Relaxed structures: I41/amd WB(001) on Fm-3m NbN(100)

1 cell of WB(001) on 1 of NbN(100), with [100] along [011]; the film is strained by −0.3% and −0.3% in the plane and +0.4% along its normal. The learned potential PET-MAD placed the film on the substrate, for up to three pairs of terminations. DFT then relaxed up to 6 Å on each side of the interface, with the rest of the substrate held and the rest of the film rigid, and the same atoms of each slab alone.

The interface (6 B, 6 N, 6 Nb and 6 W atoms), relaxed in r2SCAN+rVV10:
24
Lattice="3.1143 0 0 0 3.1143 0 0 0 38.4" pbc="T T F"
N 0.008 0.002 6.787
Nb 1.563 1.558 7.063
Nb 0.001 0.001 8.985
N 1.558 1.559 9.173
N 0 0 11.339
Nb 1.557 1.557 11.339
N 1.561 1.544 13.472
Nb 0.004 3.103 13.632
Nb 1.563 1.571 15.732
N 0.007 0.017 15.886
N 1.564 1.571 17.809
Nb 0.006 0.014 18.384
B 0.009 1.573 20.264
W 1.566 0.016 20.872
W 0.009 1.573 22.655
B 1.567 0.016 23.361
B 0.01 0.016 24.404
W 1.567 1.574 25.103
W 0.01 0.016 26.887
B 1.566 1.575 27.587
B 1.566 0.018 28.673
W 0.01 1.575 29.308
W 1.566 0.018 31.131
B 0.009 1.575 31.618

The strained slab of I41/amd WB(001) alone (6 B and 6 W atoms), relaxed in r2SCAN+rVV10:
12
Lattice="3.1143 0 0 0 3.1143 0 0 0 25.6" pbc="T T F"
B 0.014 1.577 7.186
W 1.571 0.02 7.652
W 0.013 1.577 9.481
B 1.571 0.02 10.144
B 0.014 0.02 11.21
W 1.571 1.577 11.897
W 0.014 0.02 13.687
B 1.571 1.579 14.386
B 1.57 0.022 15.473
W 0.014 1.578 16.108
W 1.57 0.021 17.931
B 0.013 1.579 18.418
